Relaxed structures: R-3m BaGeF6(11-20) on R-3m KLaTe2(0001)

4 cells of BaGeF6(11-20) on 6 of KLaTe2(0001), with [1-10-1] along [1-210]; the film is strained by −0.3% and −3.2% in the plane and +1.6% along its normal. The learned potential PET-MAD placed the film on the substrate, for up to three pairs of terminations. DFT then relaxed up to 6 Å on each side of the interface, with the rest of the substrate held and the rest of the film rigid, and the same atoms of each slab alone.

The interface (20 Ba, 120 F, 20 Ge, 18 K, 18 La and 36 Te atoms), relaxed in r2SCAN+rVV10:
232
Lattice="-9.3835 0 0 -2.3459 -12.1895 0 0 0 57.6" pbc="T T F"
K -9.412 -8.145 7.196
K -2.374 -4.082 7.196
K -4.72 -0.019 7.196
Te -7.024 -9.475 9.083
Te -2.362 -9.494 9.119
Te -9.37 -5.412 9.083
Te -4.708 -5.43 9.119
Te -7.054 -1.367 9.119
Te -2.333 -1.349 9.083
La -9.406 -10.85 10.887
La -4.673 -10.828 10.866
La -7.019 -6.765 10.866
La -2.369 -6.787 10.887
La -9.365 -2.702 10.866
La -4.714 -2.724 10.887
Te -9.383 -8.126 12.645
Te -4.692 -8.126 12.645
Te -7.038 -4.063 12.645
Te -2.346 -4.063 12.645
Te -4.692 0 12.645
Te 0 0 12.645
K -7.038 -9.481 14.909
K -2.346 -9.481 14.909
K -9.383 -5.418 14.909
K -4.692 -5.418 14.909
K -7.038 -1.354 14.909
K -2.346 -1.354 14.909
Te -9.383 -10.835 17.173
Te -4.692 -10.835 17.173
Te -7.038 -6.772 17.173
Te -2.346 -6.772 17.173
Te -9.383 -2.709 17.173
Te -4.692 -2.709 17.173
La -9.383 -8.126 18.952
La -4.692 -8.126 18.952
La -7.038 -4.063 18.952
La -2.346 -4.063 18.952
La -4.692 0 18.952
La 0 0 18.952
Te -7.038 -9.481 20.732
Te -2.346 -9.481 20.732
Te -9.383 -5.418 20.732
Te -4.692 -5.418 20.732
Te -7.038 -1.354 20.732
Te -2.346 -1.354 20.732
K -9.383 -10.835 22.996
K -4.692 -10.835 22.996
K -7.038 -6.772 22.996
K -2.346 -6.772 22.996
K -9.383 -2.709 22.996
K -4.692 -2.709 22.996
Te -9.383 -8.126 25.26
Te -4.692 -8.126 25.26
Te -7.038 -4.063 25.26
Te -2.346 -4.063 25.26
Te -4.692 0 25.26
Te 0 0 25.26
La -7.015 -9.468 27.043
La -2.353 -9.491 27.012
La -7.047 -1.375 27.025
La -9.371 -5.41 27.091
La -4.731 -5.414 27.11
La -2.328 -1.341 27.052
Te -9.405 -10.891 28.769
Te -4.625 -10.802 28.788
Te -9.347 -2.677 28.82
Te -7.066 -6.802 28.937
Te -2.382 -6.816 28.906
Te -4.722 -2.637 28.893
K -2.324 -4.029 30.683
K -6.949 -11.843 30.769
K -9.518 -8.42 30.82
F -7.149 -9.371 32.846
F -9.515 -10.692 32.868
F -4.902 -10.726 32.852
F -2.385 -9.352 32.867
F -8.429 -4.603 32.91
F -3.703 -4.598 32.889
F -5.997 -3.285 32.992
F -1.323 -3.278 32.987
Ge -6.003 -10.019 34.047
F -9.849 -8.364 33.999
F -5.232 -8.382 34.048
F -4.03 -2.256 34.044
F -6.796 -11.663 34.053
F -11.412 -11.647 34.13
Ge -10.642 -10.009 34.066
Ge -9.502 -3.926 34.133
Ge -4.793 -3.905 34.117
F -8.768 -2.269 34.097
Ba -3.068 -6.98 34.188
Ba -7.691 -6.923 34.215
F -10.275 -5.569 34.19
F -5.521 -5.565 34.217
Ba -6.604 -0.911 34.249
Ba -1.85 -0.859 34.236
F -9.525 -10.578 35.373
F -4.879 -10.611 35.35
F -7.096 -9.413 35.359
F -2.357 -9.379 35.37
F -8.334 -4.491 35.403
F -3.615 -4.465 35.375
F -5.846 -3.295 35.47
F -1.183 -3.314 35.466
F -8.965 -7.556 36.588
F -4.274 -7.556 36.589
F -6.574 -6.401 36.627
F -1.883 -6.409 36.621
F -7.787 -1.462 36.603
F -3.094 -1.457 36.596
F -5.384 -0.296 36.613
F -0.693 -0.295 36.617
F -10.554 -11.411 37.828
F -5.861 -11.408 37.832
Ba -8.327 -10.006 37.827
Ba -3.635 -10.005 37.821
F -9.386 -5.317 37.826
F -4.692 -5.317 37.822
Ba -7.154 -3.917 37.847
Ba -2.464 -3.918 37.837
F -10.791 -8.619 37.881
F -6.1 -8.616 37.875
Ge -10.092 -6.965 37.863
Ge -5.398 -6.964 37.867
F -9.622 -2.514 37.887
F -4.928 -2.514 37.89
Ge -8.918 -0.868 37.872
Ge -4.224 -0.867 37.868
F -8.941 -7.524 39.119
F -4.249 -7.524 39.119
F -6.523 -6.374 39.128
F -1.831 -6.374 39.128
F -7.768 -1.429 39.119
F -3.076 -1.429 39.119
F -5.35 -0.28 39.128
F -0.658 -0.28 39.128
F -9.541 -10.581 40.277
F -4.85 -10.581 40.277
F -7.12 -9.429 40.284
F -2.428 -9.429 40.284
F -8.368 -4.486 40.277
F -3.677 -4.486 40.277
F -5.947 -3.334 40.284
F -1.255 -3.334 40.284
Ge -10.671 -10.001 41.55
Ge -5.979 -10.001 41.55
F -10 -8.331 41.542
F -5.309 -8.331 41.542
Ge -9.498 -3.906 41.55
Ge -4.806 -3.906 41.55
F -8.828 -2.236 41.542
F -4.136 -2.236 41.542
F -11.344 -11.67 41.559
F -6.652 -11.67 41.559
Ba -7.739 -6.953 41.55
Ba -3.047 -6.953 41.55
F -10.171 -5.575 41.559
F -5.479 -5.575 41.559
Ba -6.566 -0.858 41.55
Ba -1.874 -0.858 41.55
F -9.527 -10.572 42.814
F -4.836 -10.572 42.814
F -7.109 -9.422 42.823
F -2.417 -9.422 42.823
F -8.355 -4.477 42.814
F -3.663 -4.477 42.814
F -5.936 -3.327 42.823
F -1.245 -3.327 42.823
F -8.955 -7.533 43.972
F -4.263 -7.533 43.972
F -6.533 -6.382 43.979
F -1.842 -6.382 43.979
F -7.782 -1.439 43.972
F -3.09 -1.439 43.972
F -5.36 -0.287 43.979
F -0.669 -0.287 43.979
F -10.547 -11.378 45.207
F -5.855 -11.378 45.207
Ge -10.073 -6.933 45.231
Ge -5.381 -6.933 45.231
F -9.374 -5.283 45.207
F -4.682 -5.283 45.207
Ge -8.9 -0.839 45.231
Ge -4.208 -0.839 45.231
Ba -8.321 -9.986 45.295
Ba -3.629 -9.986 45.295
F -10.783 -8.581 45.298
F -6.091 -8.581 45.298
Ba -7.148 -3.891 45.295
Ba -2.456 -3.891 45.295
F -9.61 -2.486 45.298
F -4.918 -2.486 45.298
F -8.897 -7.496 46.471
F -4.205 -7.496 46.471
F -6.497 -6.329 46.509
F -1.805 -6.329 46.509
F -7.724 -1.401 46.471
F -3.032 -1.401 46.471
F -5.324 -0.234 46.509
F -0.632 -0.234 46.509
F -9.63 -10.622 47.702
F -4.938 -10.622 47.702
F -8.457 -4.527 47.702
F -3.765 -4.527 47.702
F -7.159 -9.432 47.777
F -2.467 -9.432 47.777
F -5.986 -3.337 47.777
F -1.294 -3.337 47.777
F -9.913 -8.348 48.939
F -5.221 -8.348 48.939
Ba -7.739 -6.938 48.877
Ba -3.047 -6.938 48.877
F -8.74 -2.253 48.939
F -4.048 -2.253 48.939
Ba -6.566 -0.843 48.877
Ba -1.874 -0.843 48.877
F -11.438 -11.64 49.115
F -6.746 -11.64 49.115
Ge -10.678 -9.99 49.051
Ge -5.987 -9.99 49.051
F -10.265 -5.545 49.115
F -5.573 -5.545 49.115
Ge -9.506 -3.895 49.051
Ge -4.814 -3.895 49.051
F -9.487 -10.622 50.2
F -4.796 -10.622 50.2
F -8.314 -4.528 50.2
F -3.623 -4.528 50.2
F -7.059 -9.282 50.274
F -2.367 -9.282 50.274
F -5.886 -3.187 50.274
F -1.194 -3.187 50.274

The strained slab of R-3m BaGeF6(11-20) alone (20 Ba, 120 F and 20 Ge atoms), relaxed in r2SCAN+rVV10:
160
Lattice="-9.3835 0 0 -2.3459 -12.1895 0 0 0 30.72" pbc="T T F"
F -9.667 -10.822 6.621
F -4.975 -10.822 6.62
F -8.494 -4.728 6.62
F -3.802 -4.727 6.621
F -7.233 -9.48 6.79
F -2.541 -9.481 6.79
F -6.061 -3.386 6.79
F -1.368 -3.386 6.79
F -9.91 -8.411 7.699
F -5.219 -8.41 7.698
F -8.738 -2.316 7.698
F -4.046 -2.316 7.699
Ge -10.657 -10.061 7.881
Ge -5.964 -10.061 7.881
Ge -9.483 -3.966 7.881
Ge -4.791 -3.966 7.881
F -11.407 -11.702 8.114
F -6.715 -11.703 8.114
Ba -7.739 -7.023 8.058
Ba -3.047 -7.023 8.058
F -10.233 -5.607 8.113
F -5.542 -5.607 8.114
Ba -6.566 -0.928 8.058
Ba -1.875 -0.929 8.058
F -9.399 -10.56 9.096
F -4.707 -10.56 9.097
F -8.227 -4.466 9.097
F -3.535 -4.466 9.097
F -6.926 -9.379 9.27
F -2.236 -9.38 9.269
F -5.755 -3.285 9.268
F -1.062 -3.284 9.269
F -9.035 -7.638 10.397
F -4.343 -7.638 10.398
F -7.861 -1.542 10.398
F -3.169 -1.542 10.399
F -6.639 -6.474 10.479
F -1.947 -6.475 10.48
F -5.466 -0.38 10.479
F -0.775 -0.38 10.479
F -10.577 -11.462 11.573
F -5.885 -11.463 11.574
Ba -8.342 -10.047 11.631
Ba -3.65 -10.047 11.631
F -9.404 -5.367 11.572
F -4.712 -5.367 11.574
Ba -7.169 -3.953 11.631
Ba -2.477 -3.953 11.631
Ge -10.117 -7.01 11.696
Ge -5.426 -7.011 11.695
Ge -8.945 -0.915 11.696
Ge -4.253 -0.916 11.696
F -10.806 -8.663 11.769
F -6.114 -8.664 11.767
F -9.633 -2.568 11.771
F -4.941 -2.569 11.769
F -8.947 -7.532 12.946
F -4.256 -7.532 12.946
F -7.774 -1.437 12.946
F -3.083 -1.437 12.946
F -6.529 -6.382 12.955
F -1.837 -6.382 12.955
F -5.356 -0.288 12.955
F -0.664 -0.288 12.955
F -9.548 -10.589 14.104
F -4.856 -10.589 14.104
F -7.126 -9.437 14.111
F -2.434 -9.437 14.111
F -8.375 -4.494 14.104
F -3.683 -4.494 14.104
F -5.953 -3.342 14.111
F -1.262 -3.342 14.111
F -11.35 -11.678 15.385
F -6.659 -11.678 15.385
Ge -10.677 -10.008 15.376
Ge -5.986 -10.008 15.376
F -10.007 -8.339 15.368
F -5.315 -8.339 15.368
Ba -7.745 -6.961 15.377
Ba -3.053 -6.961 15.377
F -10.178 -5.583 15.385
F -5.486 -5.583 15.385
Ge -9.504 -3.914 15.376
Ge -4.812 -3.914 15.376
F -8.834 -2.244 15.368
F -4.142 -2.244 15.368
Ba -6.572 -0.866 15.377
Ba -1.88 -0.866 15.377
F -9.534 -10.579 16.641
F -4.842 -10.579 16.641
F -7.115 -9.43 16.649
F -2.424 -9.43 16.649
F -8.361 -4.485 16.641
F -3.669 -4.485 16.641
F -5.943 -3.335 16.649
F -1.251 -3.335 16.649
F -8.961 -7.541 17.799
F -4.269 -7.541 17.799
F -6.54 -6.389 17.805
F -1.848 -6.389 17.805
F -7.788 -1.447 17.799
F -3.096 -1.447 17.799
F -5.367 -0.295 17.805
F -0.675 -0.295 17.805
F -10.553 -11.386 19.034
F -5.861 -11.386 19.034
F -9.38 -5.291 19.034
F -4.689 -5.291 19.034
Ba -8.327 -9.994 19.122
Ba -3.636 -9.994 19.122
F -10.789 -8.589 19.124
F -6.097 -8.589 19.124
Ge -10.079 -6.941 19.058
Ge -5.387 -6.941 19.058
Ba -7.154 -3.899 19.122
Ba -2.463 -3.899 19.122
F -9.616 -2.494 19.124
F -4.924 -2.494 19.124
Ge -8.906 -0.846 19.058
Ge -4.214 -0.846 19.058
F -8.903 -7.504 20.297
F -4.211 -7.504 20.297
F -6.503 -6.337 20.335
F -1.811 -6.337 20.335
F -7.73 -1.409 20.297
F -3.038 -1.409 20.297
F -5.33 -0.242 20.335
F -0.638 -0.242 20.335
F -9.636 -10.63 21.528
F -4.944 -10.63 21.528
F -8.463 -4.535 21.528
F -3.771 -4.535 21.528
F -7.165 -9.44 21.604
F -2.474 -9.44 21.604
F -5.993 -3.345 21.604
F -1.301 -3.345 21.604
Ba -7.745 -6.946 22.703
Ba -3.053 -6.946 22.703
Ba -6.572 -0.851 22.703
Ba -1.881 -0.851 22.703
F -9.919 -8.356 22.766
F -5.228 -8.356 22.766
F -8.746 -2.261 22.766
F -4.055 -2.261 22.766
F -11.444 -11.648 22.942
F -6.752 -11.648 22.942
Ge -10.685 -9.998 22.878
Ge -5.993 -9.998 22.878
F -10.271 -5.553 22.942
F -5.579 -5.553 22.942
Ge -9.512 -3.903 22.878
Ge -4.82 -3.903 22.878
F -9.494 -10.63 24.027
F -4.802 -10.63 24.027
F -8.321 -4.535 24.027
F -3.629 -4.535 24.027
F -7.065 -9.29 24.1
F -2.373 -9.29 24.1
F -5.892 -3.195 24.1
F -1.2 -3.195 24.1
